Relaxed structures from a DFT study of these cases:
- isopropoxodimethylaluminium adsorbed on a full inhibitor layer of bis(dimethylamino)dimethylsilane (bound by SiMe2(NMe2)2 + H* → SiC4H12N* + C2H7N; 1.8 per nm²) on amorphous Al2O3 with 7.2 OH per nm²
- the reaction O-H* + AlMe2(OiPr) → O-AlMe(OiPr)* + CH4 (AlMe2(OiPr) = isopropoxodimethylaluminium) at a full inhibitor layer of bis(dimethylamino)dimethylsilane (bound by SiMe2(NMe2)2 + H* → SiC4H12N* + C2H7N; 1.8 per nm²) on amorphous Al2O3 with 7.2 OH per nm²
- the reaction O-H* + AlMe2(OiPr) → O-AlMe2* + iPrOH (AlMe2(OiPr) = isopropoxodimethylaluminium) at a full inhibitor layer of bis(dimethylamino)dimethylsilane (bound by SiMe2(NMe2)2 + H* → SiC4H12N* + C2H7N; 1.8 per nm²) on amorphous Al2O3 with 7.2 OH per nm²
- the reaction O-[C4H12NSi]* + AlMe2(OiPr) → O-AlMe(OiPr)* + [C4H12NSi]Me (AlMe2(OiPr) = isopropoxodimethylaluminium) at a full inhibitor layer of bis(dimethylamino)dimethylsilane (bound by SiMe2(NMe2)2 + H* → SiC4H12N* + C2H7N; 1.8 per nm²) on amorphous Al2O3 with 7.2 OH per nm²
- isopropoxodimethylaluminium adsorbed on a full inhibitor layer of bis(dimethylamino)dimethylsilane (bound by SiMe2(NMe2)2 + H* → SiC4H12N* + C2H7N; 1.8 per nm²), less one molecule per cell, on amorphous Al2O3 with 7.2 OH per nm²
- the reaction O-H* + AlMe2(OiPr) → O-AlMe(OiPr)* + CH4 (AlMe2(OiPr) = isopropoxodimethylaluminium) at a full inhibitor layer of bis(dimethylamino)dimethylsilane (bound by SiMe2(NMe2)2 + H* → SiC4H12N* + C2H7N; 1.8 per nm²), less one molecule per cell, on amorphous Al2O3 with 7.2 OH per nm²
- the reaction O-H* + AlMe2(OiPr) → O-AlMe2* + iPrOH (AlMe2(OiPr) = isopropoxodimethylaluminium) at a full inhibitor layer of bis(dimethylamino)dimethylsilane (bound by SiMe2(NMe2)2 + H* → SiC4H12N* + C2H7N; 1.8 per nm²), less one molecule per cell, on amorphous Al2O3 with 7.2 OH per nm²
- the reaction O-[C4H12NSi]* + AlMe2(OiPr) → O-AlMe(OiPr)* + [C4H12NSi]Me (AlMe2(OiPr) = isopropoxodimethylaluminium) at a full inhibitor layer of bis(dimethylamino)dimethylsilane (bound by SiMe2(NMe2)2 + H* → SiC4H12N* + C2H7N; 1.8 per nm²), less one molecule per cell, on amorphous Al2O3 with 7.2 OH per nm²

They can include metastable forms and reference structures, such as a clean host or a free molecule. Learned potentials proposed many of the starting structures, and made any amorphous part.

A slab (Al37C13H49N2O62Si2), relaxed in r2SCAN+rVV10 with the first 52 atoms held:
165
Lattice="10.3634 0 0 -0.0736 10.699 0 0 0 30" pbc="T T F"
H 0.559 4.656 6
H 9.607 0.713 6.199
H 5.632 10.403 6.731
O 0.467 5.129 6.829
O 9.748 10.666 6.761
H 9.216 6.821 7.071
O 5.081 10.394 7.52
H 5.85 3.325 7.611
H 1.074 0.032 7.696
O 8.667 6.339 7.703
O 9.895 2.857 7.856
O 7.309 9.059 7.923
O 7.394 1.112 8.008
O 5.21 2.731 8.013
O 2.407 3.369 8.13
Al 9.449 4.684 8.081
Al 1.776 5.05 8.104
O 2.843 6.349 8.106
Al 8.641 10.293 8.097
O 1.708 0.529 8.281
Al 1.059 2.227 8.485
Al 5.694 1.061 8.626
O 7.882 4.029 8.639
O 9.609 8.793 8.656
Al 8.473 2.212 8.85
Al 5.698 9.097 8.78
Al 8.071 7.672 8.858
O 3.776 9.044 9.201
Al 3.864 3.176 9.336
O 0.419 4.942 9.326
O 9.387 0.712 9.424
Al 3.141 7.388 9.432
O 4.031 1.361 9.509
O 6.329 7.542 9.528
Al 2.936 10.63 9.5
O 5.972 10.427 9.972
Al 6.879 4.149 10.114
O 0.801 2.328 10.245
O 5.134 4.168 10.174
Al 10.305 8.272 10.16
O 1.593 7.613 10.329
O 9.011 7.104 10.36
O 7.605 2.534 10.503
O 2.728 4.054 10.619
Al 0.226 0.58 10.739
O 4.096 6.629 10.674
Al 0.954 4.024 10.781
O 1.936 10.629 10.955
O 7.274 5.504 11.122
Al 5.875 6.843 11.183
O 9.971 9.604 11.252
Al 4.009 4.947 11.604
Al 5.894 10.12 11.636
Al 8.894 5.929 11.705
O 10.056 4.533 11.969
Al 8.015 1.815 12.089
Al 1.983 7.26 12.081
O 9.746 1.341 12.212
O 6.363 8.444 12.184
O 4.388 10.532 12.469
O 6.899 0.543 12.576
O 2.463 5.642 12.573
O 5.241 5.96 12.609
O 0.26 7.421 12.671
Al 2.553 10.395 12.712
O 4.503 3.575 12.764
Al 10.087 9.127 12.897
O 2.728 8.524 13.055
O 7.63 3.107 13.203
O 2.27 1.453 13.276
O 8.606 5.91 13.519
O 0.865 10.229 13.548
Al 0.387 1.209 13.714
Al 3.464 2.592 13.796
Al 5.997 3.331 13.773
Al 9.668 4.353 13.835
Al 7.048 8.509 13.86
O 8.795 8.619 13.944
Al 5.298 0.235 14.027
Al 2.249 5.369 14.329
Al 5.124 6.144 14.305
O 5.04 1.913 14.472
O 0.273 2.892 14.452
O 0.528 5.508 14.548
Al 9.952 7.045 14.463
H 1.268 3.254 14.712
O 2.575 3.726 14.772
O 3.496 6.569 14.841
O 6.481 7.146 14.788
O 6.547 9.975 14.783
O 3.709 10.097 14.812
O 9.328 0.913 14.892
O 6.037 4.716 14.906
Al 2.839 8.34 14.925
Al 7.628 5.644 15.094
O 0.986 8.05 15.183
O 8.626 4.13 15.381
Al 7.985 10.638 15.649
H 3.472 10.444 15.691
Al 9.097 2.471 15.81
O 8.836 6.76 15.935
H 0.847 8.242 16.119
H 1.522 0.159 16.281
H 8.575 7.618 16.343
O 7.5 1.531 16.415
H 2.306 1.746 16.498
O 3.107 8.523 16.664
O 8.524 9.43 16.754
H 5.347 3.675 16.948
C 1.981 0.835 17.014
H 4.356 2.226 16.986
H 5.179 5.956 17.075
H 3.409 4.613 17.247
H 2.859 0.329 17.426
O 9.848 2.38 17.424
C 5.124 2.779 17.525
H 1.732 4.169 17.514
H 9.04 9.796 17.512
H 5.793 7.481 17.737
Si 6.618 1.752 17.822
H 0.103 5.745 17.759
N 2.149 6.202 17.762
H 5.457 10.261 17.787
H 7.465 4.484 17.902
C 2.543 4.813 17.87
C 5.037 6.699 17.861
Si 3.332 7.476 17.876
H 9.06 2.511 18.079
H 0.471 7.44 18.056
C 0.806 6.42 18.26
Al 0.638 1.309 18.39
C 6.152 0.101 18.512
H 4.7 3.083 18.486
H 6.936 10.17 18.74
H 5.225 6.198 18.815
O 9.875 10.632 18.839
N 7.687 2.643 18.917
C 7.561 4.105 18.922
H 2.776 4.501 18.899
H 8.513 8.353 19.02
H 0.716 6.264 19.349
H 0.567 8.943 19.34
H 5.55 0.228 19.416
H 8.461 4.55 19.357
H 2.686 9.383 19.354
H 6.691 4.444 19.496
C 3.209 8.435 19.487
H 0.938 3.462 19.774
C 10.148 9.583 19.765
H 4.213 8.67 19.852
C 1.171 2.407 19.95
C 8.907 8.723 19.968
H 2.247 2.366 20.158
H 8.079 1.069 20.255
C 7.853 2.133 20.282
H 2.7 7.877 20.277
H 8.122 9.296 20.469
H 9.147 7.863 20.597
H 8.694 2.642 20.758
H 0.668 2.121 20.877
H 6.958 2.304 20.894
H 1.239 10.622 21.009
C 0.296 10.085 21.107
H 10.006 0.056 21.572
H 0.46 9.237 21.777

A slab (Al37C13H49N2O62Si2), relaxed in r2SCAN+rVV10 with the first 52 atoms held:
165
Lattice="10.3634 0 0 -0.0736 10.699 0 0 0 30" pbc="T T F"
H 0.559 4.656 6
H 9.607 0.713 6.199
H 5.632 10.403 6.731
O 0.467 5.129 6.829
O 9.748 10.666 6.761
H 9.216 6.821 7.071
O 5.081 10.394 7.52
H 5.85 3.325 7.611
H 1.074 0.032 7.696
O 8.667 6.339 7.703
O 9.895 2.857 7.856
O 7.309 9.059 7.923
O 7.394 1.112 8.008
O 5.21 2.731 8.013
O 2.407 3.369 8.13
Al 9.449 4.684 8.081
Al 1.776 5.05 8.104
O 2.843 6.349 8.106
Al 8.641 10.293 8.097
O 1.708 0.529 8.281
Al 1.059 2.227 8.485
Al 5.694 1.061 8.626
O 7.882 4.029 8.639
O 9.609 8.793 8.656
Al 8.473 2.212 8.85
Al 5.698 9.097 8.78
Al 8.071 7.672 8.858
O 3.776 9.044 9.201
Al 3.864 3.176 9.336
O 0.419 4.942 9.326
O 9.387 0.712 9.424
Al 3.141 7.388 9.432
O 4.031 1.361 9.509
O 6.329 7.542 9.528
Al 2.936 10.63 9.5
O 5.972 10.427 9.972
Al 6.879 4.149 10.114
O 0.801 2.328 10.245
O 5.134 4.168 10.174
Al 10.305 8.272 10.16
O 1.593 7.613 10.329
O 9.011 7.104 10.36
O 7.605 2.534 10.503
O 2.728 4.054 10.619
Al 0.226 0.58 10.739
O 4.096 6.629 10.674
Al 0.954 4.024 10.781
O 1.936 10.629 10.955
O 7.274 5.504 11.122
Al 5.875 6.843 11.183
O 9.971 9.604 11.252
Al 4.009 4.947 11.604
Al 5.903 10.115 11.636
Al 8.89 5.933 11.704
O 10.046 4.531 11.96
Al 8.018 1.811 12.087
Al 1.978 7.263 12.079
O 9.746 1.328 12.222
O 6.376 8.441 12.191
O 2.451 5.638 12.549
O 4.392 10.527 12.452
O 6.906 0.541 12.575
O 5.238 5.965 12.613
O 0.259 7.43 12.677
Al 2.557 10.386 12.73
O 4.497 3.577 12.761
Al 10.07 9.13 12.896
O 2.739 8.513 13.05
O 7.635 3.109 13.199
O 2.252 1.452 13.275
O 8.6 5.922 13.509
O 0.862 10.203 13.569
Al 0.381 1.186 13.732
Al 3.453 2.592 13.791
Al 5.996 3.33 13.766
Al 9.645 4.35 13.813
Al 7.049 8.509 13.874
Al 5.279 0.233 14.018
O 8.8 8.627 13.973
Al 2.241 5.348 14.291
Al 5.118 6.136 14.314
O 0.25 2.88 14.448
O 5.035 1.912 14.454
O 0.52 5.481 14.524
Al 9.99 7.051 14.476
H 1.215 3.241 14.715
O 2.577 3.722 14.779
O 3.482 6.53 14.84
O 6.475 7.144 14.803
O 6.522 9.976 14.786
O 3.638 10.14 14.758
O 9.311 0.908 14.92
O 6.04 4.712 14.902
Al 2.84 8.329 14.922
Al 7.63 5.652 15.079
O 1.053 7.94 15.266
O 8.622 4.146 15.368
H 3.349 10.511 15.611
Al 7.936 10.67 15.671
Al 9.072 2.488 15.8
O 8.845 6.759 15.935
H 2.028 1.456 16.229
H 1.1 7.591 16.236
H 8.57 7.615 16.328
H 1.132 10.568 16.283
O 7.446 1.594 16.373
O 3.33 8.504 16.616
H 4.994 3.573 16.694
O 8.398 9.476 16.83
C 1.722 0.626 16.883
H 4.176 2.046 17.014
H 2.011 5.015 17.223
H 2.631 0.168 17.287
H 0.262 5.26 17.286
H 4.284 5.592 17.328
O 9.816 2.475 17.427
C 4.921 2.745 17.396
H 7.044 4.62 17.508
H 8.921 9.782 17.587
Si 6.524 1.897 17.743
C 1.209 5.519 17.768
N 1.393 6.972 17.76
Si 3.028 7.654 17.946
H 5.554 10.336 17.923
H 9.016 2.69 18.03
C 4.269 6.284 18.171
H 5.261 6.741 18.246
H 9.725 7.265 18.187
H 4.541 3.133 18.347
Al 0.65 1.414 18.351
H 0.376 8.694 18.419
C 7.336 4.409 18.538
C 0.336 7.611 18.54
C 6.188 0.294 18.598
N 7.533 2.968 18.723
H 8.263 4.952 18.75
H 1.2 5.118 18.789
H 7.019 10.466 18.895
H 2.384 3.2 18.954
H 4.095 5.7 19.079
O 9.913 0.293 19.178
H 6.544 4.795 19.19
H 2.517 9.667 19.336
H 5.564 0.463 19.48
C 1.778 2.509 19.547
C 3.094 8.748 19.456
H 0.409 7.376 19.612
H 4.132 9.036 19.645
H 8.564 8.794 19.77
H 2.485 1.88 20.102
C 7.713 2.652 20.141
H 7.923 1.592 20.256
H 1.239 3.108 20.289
H 2.729 8.234 20.349
H 0.522 9.64 20.332
C 10.004 10.292 20.403
H 8.57 3.208 20.536
C 8.792 9.402 20.648
H 6.83 2.921 20.737
H 7.912 10.006 20.88
H 0.836 1.116 21.475
H 8.97 8.732 21.493
C 10.306 0.508 21.602
H 9.455 1.174 21.756
H -0.009 10.605 22.505

A slab (Al36C8H36N2O61Si2), relaxed in r2SCAN+rVV10 with the first 52 atoms held:
145
Lattice="10.3634 0 0 -0.0736 10.699 0 0 0 27.5" pbc="T T F"
H 0.559 4.656 6
H 9.607 0.713 6.199
H 5.632 10.403 6.731
O 0.467 5.129 6.829
O 9.748 10.666 6.761
H 9.216 6.821 7.071
O 5.081 10.394 7.52
H 5.85 3.325 7.611
H 1.074 0.032 7.696
O 8.667 6.339 7.703
O 9.895 2.857 7.856
O 7.309 9.059 7.923
O 7.394 1.112 8.008
O 5.21 2.731 8.013
O 2.407 3.369 8.13
Al 9.449 4.684 8.081
Al 1.776 5.05 8.104
O 2.843 6.349 8.106
Al 8.641 10.293 8.097
O 1.708 0.529 8.281
Al 1.059 2.227 8.485
Al 5.694 1.061 8.626
O 7.882 4.029 8.639
O 9.609 8.793 8.656
Al 8.473 2.212 8.85
Al 5.698 9.097 8.78
Al 8.071 7.672 8.858
O 3.776 9.044 9.201
Al 3.864 3.176 9.336
O 0.419 4.942 9.326
O 9.387 0.712 9.424
Al 3.141 7.388 9.432
O 4.031 1.361 9.509
O 6.329 7.542 9.528
Al 2.936 10.63 9.5
O 5.972 10.427 9.972
Al 6.879 4.149 10.114
O 0.801 2.328 10.245
O 5.134 4.168 10.174
Al 10.305 8.272 10.16
O 1.593 7.613 10.329
O 9.011 7.104 10.36
O 7.605 2.534 10.503
O 2.728 4.054 10.619
Al 0.226 0.58 10.739
O 4.096 6.629 10.674
Al 0.954 4.024 10.781
O 1.936 10.629 10.955
O 7.274 5.504 11.122
Al 5.875 6.843 11.183
O 9.971 9.604 11.252
Al 4.009 4.947 11.604
Al 5.884 10.118 11.641
Al 8.891 5.932 11.7
O 10.05 4.54 11.947
Al 8.013 1.814 12.087
Al 1.991 7.268 12.087
O 9.742 1.323 12.213
O 6.371 8.452 12.2
O 4.384 10.532 12.496
O 6.883 0.553 12.576
O 2.475 5.647 12.568
O 5.234 5.972 12.618
O 0.269 7.421 12.663
Al 2.55 10.389 12.695
O 4.51 3.565 12.764
Al 10.089 9.121 12.895
O 2.725 8.534 13.077
O 7.633 3.119 13.18
O 2.306 1.42 13.335
O 8.609 5.917 13.507
O 0.873 10.215 13.547
Al 0.394 1.196 13.715
Al 3.491 2.589 13.83
Al 6.01 3.34 13.774
Al 9.662 4.347 13.801
Al 7.066 8.518 13.885
Al 5.349 0.238 14.035
O 8.816 8.603 13.954
O 0.305 2.907 14.335
Al 2.266 5.357 14.313
Al 5.13 6.154 14.322
O 5.073 1.916 14.494
O 0.541 5.489 14.522
Al 9.97 7.032 14.451
H 1.241 3.248 14.647
O 2.633 3.74 14.811
O 6.49 7.153 14.81
O 6.625 10.013 14.799
O 9.392 0.924 14.928
O 6.047 4.722 14.899
O 3.493 6.57 14.872
O 3.893 9.978 14.898
Al 2.825 8.329 14.96
Al 7.641 5.623 15.09
O 0.994 7.989 15.234
O 8.647 4.121 15.338
Al 8.037 10.679 15.687
Al 9.163 2.505 15.877
O 8.855 6.732 15.936
H 3.918 10.068 15.865
H 0.863 7.899 16.223
H 8.564 7.59 16.314
O 7.654 1.55 16.515
O 3.101 8.54 16.72
O 8.431 9.396 16.789
H 4.592 1.228 17.016
H 2.274 5.997 17.183
O 10.169 2.523 17.279
H 0.546 3.127 17.328
H 0.565 5.518 17.299
H 4.508 3.464 17.398
H 5.266 5.05 17.442
H 9.154 9.528 17.406
H 5.387 10.498 17.616
H 0.813 10.537 17.652
C 5.232 0.851 17.816
C 1.375 6.059 17.801
Si 6.812 1.823 17.95
C 5.173 4.099 17.984
N 0.994 7.461 17.994
H 7.61 5.269 18.08
Si 2.328 8.609 18.13
N 6.475 3.485 18.165
H 2.408 0.357 18.33
C 1.563 10.287 18.411
H 9.371 7.02 18.53
C 7.45 4.396 18.733
H 4.668 0.89 18.751
H 1.587 5.56 18.759
H 8.419 3.908 18.853
H 4.691 4.317 18.948
C 10.241 7.549 18.928
H 9.962 8.589 19.105
H 7.969 0.082 19.226
H 8.925 1.567 19.193
C 7.912 1.173 19.301
H 3.941 7.169 19.321
H 1.1 10.405 19.393
C 3.476 8.138 19.52
H 4.28 8.868 19.637
H 7.125 4.778 19.712
H 0.123 7.102 19.904
H 7.535 1.424 20.295
H 2.948 8.069 20.475

A slab (Al36C8H36N2O61Si2), relaxed in r2SCAN+rVV10 with the first 52 atoms held:
145
Lattice="10.3634 0 0 -0.0736 10.699 0 0 0 27.5" pbc="T T F"
H 0.559 4.656 6
H 9.607 0.713 6.199
H 5.632 10.403 6.731
O 0.467 5.129 6.829
O 9.748 10.666 6.761
H 9.216 6.821 7.071
O 5.081 10.394 7.52
H 5.85 3.325 7.611
H 1.074 0.032 7.696
O 8.667 6.339 7.703
O 9.895 2.857 7.856
O 7.309 9.059 7.923
O 7.394 1.112 8.008
O 5.21 2.731 8.013
O 2.407 3.369 8.13
Al 9.449 4.684 8.081
Al 1.776 5.05 8.104
O 2.843 6.349 8.106
Al 8.641 10.293 8.097
O 1.708 0.529 8.281
Al 1.059 2.227 8.485
Al 5.694 1.061 8.626
O 7.882 4.029 8.639
O 9.609 8.793 8.656
Al 8.473 2.212 8.85
Al 5.698 9.097 8.78
Al 8.071 7.672 8.858
O 3.776 9.044 9.201
Al 3.864 3.176 9.336
O 0.419 4.942 9.326
O 9.387 0.712 9.424
Al 3.141 7.388 9.432
O 4.031 1.361 9.509
O 6.329 7.542 9.528
Al 2.936 10.63 9.5
O 5.972 10.427 9.972
Al 6.879 4.149 10.114
O 0.801 2.328 10.245
O 5.134 4.168 10.174
Al 10.305 8.272 10.16
O 1.593 7.613 10.329
O 9.011 7.104 10.36
O 7.605 2.534 10.503
O 2.728 4.054 10.619
Al 0.226 0.58 10.739
O 4.096 6.629 10.674
Al 0.954 4.024 10.781
O 1.936 10.629 10.955
O 7.274 5.504 11.122
Al 5.875 6.843 11.183
O 9.971 9.604 11.252
Al 4.009 4.947 11.604
Al 5.882 10.118 11.64
Al 8.891 5.933 11.7
O 10.048 4.539 11.946
Al 8.012 1.813 12.087
Al 1.991 7.267 12.086
O 9.741 1.321 12.214
O 6.371 8.453 12.202
O 4.383 10.537 12.492
O 6.879 0.554 12.578
O 2.476 5.646 12.568
O 5.235 5.972 12.618
O 0.269 7.419 12.661
Al 2.551 10.389 12.694
O 4.51 3.566 12.765
Al 10.09 9.12 12.894
O 2.723 8.533 13.074
O 7.634 3.119 13.18
O 2.305 1.419 13.335
O 8.608 5.917 13.507
O 0.873 10.213 13.548
Al 0.393 1.195 13.715
Al 3.49 2.588 13.829
Al 6.01 3.34 13.777
Al 9.657 4.345 13.799
Al 7.068 8.519 13.887
Al 5.353 0.238 14.031
O 8.818 8.601 13.951
O 0.301 2.905 14.337
Al 2.264 5.356 14.313
Al 5.13 6.155 14.322
Al 9.97 7.029 14.447
O 5.072 1.915 14.494
O 0.538 5.485 14.519
H 1.238 3.248 14.645
O 2.628 3.738 14.81
O 6.491 7.154 14.813
O 6.629 10.015 14.801
O 9.39 0.923 14.929
O 6.046 4.724 14.9
O 3.494 6.57 14.874
O 3.901 9.971 14.891
Al 2.825 8.331 14.957
Al 7.641 5.624 15.093
O 0.997 7.98 15.231
O 8.648 4.123 15.34
Al 8.036 10.682 15.692
Al 9.164 2.506 15.874
O 8.86 6.733 15.933
H 3.925 10.057 15.859
H 0.875 7.871 16.22
H 8.567 7.589 16.313
O 7.648 1.558 16.511
O 3.095 8.556 16.715
O 8.441 9.403 16.795
H 4.559 1.174 16.992
H 2.339 5.986 17.172
O 10.161 2.531 17.283
H 0.56 3.108 17.32
H 5.056 4.959 17.336
H 0.638 5.471 17.276
H 9.202 9.528 17.366
H 4.354 3.353 17.468
H 5.391 10.468 17.596
H 0.826 10.525 17.669
C 5.213 0.817 17.79
C 1.434 6.026 17.785
Si 6.763 1.835 17.919
H 7.368 5.339 17.893
C 5.036 4.051 17.952
N 1.021 7.417 17.985
N 6.366 3.491 18.08
Si 2.333 8.589 18.132
H 2.383 0.326 18.438
H 9.406 6.919 18.49
C 1.541 10.248 18.451
H 8.34 4.032 18.574
C 7.335 4.458 18.553
H 4.654 0.85 18.728
H 1.652 5.525 18.74
H 4.617 4.326 18.932
C 10.254 7.472 18.904
H 9.94 8.501 19.078
H 7.968 0.167 19.249
H 8.839 1.7 19.243
C 7.846 1.252 19.312
H 3.963 7.144 19.298
H 1.033 10.32 19.415
C 3.51 8.119 19.499
H 7.087 4.828 19.559
H 4.323 8.844 19.584
H 0.135 7.029 19.882
H 7.413 1.488 20.286
H 3.009 8.065 20.47

A slab (Al36C8H36N2O61Si2), relaxed in r2SCAN+rVV10 with the first 52 atoms held:
145
Lattice="10.3634 0 0 -0.0736 10.699 0 0 0 27.5" pbc="T T F"
H 0.559 4.656 6
H 9.607 0.713 6.199
H 5.632 10.403 6.731
O 0.467 5.129 6.829
O 9.748 10.666 6.761
H 9.216 6.821 7.071
O 5.081 10.394 7.52
H 5.85 3.325 7.611
H 1.074 0.032 7.696
O 8.667 6.339 7.703
O 9.895 2.857 7.856
O 7.309 9.059 7.923
O 7.394 1.112 8.008
O 5.21 2.731 8.013
O 2.407 3.369 8.13
Al 9.449 4.684 8.081
Al 1.776 5.05 8.104
O 2.843 6.349 8.106
Al 8.641 10.293 8.097
O 1.708 0.529 8.281
Al 1.059 2.227 8.485
Al 5.694 1.061 8.626
O 7.882 4.029 8.639
O 9.609 8.793 8.656
Al 8.473 2.212 8.85
Al 5.698 9.097 8.78
Al 8.071 7.672 8.858
O 3.776 9.044 9.201
Al 3.864 3.176 9.336
O 0.419 4.942 9.326
O 9.387 0.712 9.424
Al 3.141 7.388 9.432
O 4.031 1.361 9.509
O 6.329 7.542 9.528
Al 2.936 10.63 9.5
O 5.972 10.427 9.972
Al 6.879 4.149 10.114
O 0.801 2.328 10.245
O 5.134 4.168 10.174
Al 10.305 8.272 10.16
O 1.593 7.613 10.329
O 9.011 7.104 10.36
O 7.605 2.534 10.503
O 2.728 4.054 10.619
Al 0.226 0.58 10.739
O 4.096 6.629 10.674
Al 0.954 4.024 10.781
O 1.936 10.629 10.955
O 7.274 5.504 11.122
Al 5.875 6.843 11.183
O 9.971 9.604 11.252
Al 4.009 4.947 11.604
Al 5.879 10.117 11.642
Al 8.892 5.934 11.702
O 10.056 4.546 11.952
Al 8.009 1.812 12.088
Al 1.992 7.263 12.083
O 9.738 1.325 12.213
O 6.365 8.453 12.206
O 4.383 10.534 12.506
O 6.88 0.547 12.581
O 2.476 5.644 12.569
O 5.236 5.97 12.617
O 0.273 7.416 12.66
Al 2.549 10.395 12.689
O 4.509 3.566 12.764
Al 10.1 9.118 12.894
O 2.724 8.535 13.069
O 7.623 3.114 13.178
O 2.312 1.422 13.335
O 8.616 5.919 13.511
O 0.873 10.229 13.535
Al 0.394 1.209 13.713
Al 3.495 2.588 13.83
Al 6.008 3.341 13.775
Al 9.682 4.362 13.81
Al 7.069 8.525 13.89
O 8.818 8.599 13.941
Al 5.36 0.237 14.04
O 0.317 2.921 14.322
Al 2.274 5.351 14.315
Al 5.134 6.155 14.318
O 5.073 1.914 14.496
O 0.553 5.515 14.54
Al 9.959 7.041 14.456
H 1.253 3.249 14.648
O 2.641 3.738 14.814
O 6.492 7.155 14.812
O 6.638 10.019 14.813
O 9.407 0.938 14.946
O 6.047 4.724 14.899
O 3.493 6.571 14.861
Al 2.836 8.328 14.941
O 3.914 9.951 14.917
Al 7.642 5.621 15.093
O 0.967 8.065 15.194
O 8.654 4.126 15.334
Al 8.057 10.677 15.701
Al 9.156 2.513 15.89
O 8.855 6.734 15.942
H 3.945 10.038 15.884
H 0.747 8.381 16.096
H 8.544 7.588 16.316
O 7.652 1.544 16.527
O 3.058 8.498 16.706
O 8.506 9.384 16.762
H 4.564 1.244 16.924
H 9.399 9.354 17.133
H 0.982 5.963 17.196
O 10.17 2.585 17.286
H 0.421 3.316 17.366
H 4.423 3.467 17.415
H 5.176 5.055 17.37
H 2.681 5.527 17.44
H 5.309 10.524 17.619
H 1.752 10.626 17.639
C 5.164 0.889 17.764
Si 6.752 1.847 17.922
C 5.113 4.122 17.947
C 1.845 6.098 17.855
H 7.489 5.34 18.007
Si 2.328 7.899 18.011
N 6.423 3.518 18.081
H 0.183 0.126 18.243
N 0.812 8.814 18.17
C 1.034 10.255 18.372
C 7.405 4.435 18.628
H 4.561 0.976 18.671
H 8.394 3.975 18.661
H 1.601 5.659 18.826
H 4.676 4.37 18.925
H 10.004 7.25 18.96
H 7.911 0.141 19.245
C 10.253 8.288 19.183
H 9.322 8.861 19.184
C 7.79 1.224 19.33
H 8.786 1.671 19.304
H 4.322 7.536 19.4
H 1.418 10.478 19.378
C 3.42 8.147 19.501
H 7.135 4.766 19.641
H 3.74 9.187 19.592
H 0.309 8.341 20.199
H 7.331 1.442 20.297
H 2.93 7.857 20.433
